Relaxed crystal structures

MgCdS2 (Pmn21), relaxed in r2SCAN+rVV10:
{"group": "Pmn2_1", "cell": {"a": 4.064, "b": 8.124, "c": 5.745}, "sites": [["Mg", "2a", 0, 0.1211, 0], ["Cd", "2a", 0, 0.6301, 0.0043], ["S", "2a", 0, 0.3678, 0.2411], ["S", "2a", 0, 0.8838, 0.2623]]}
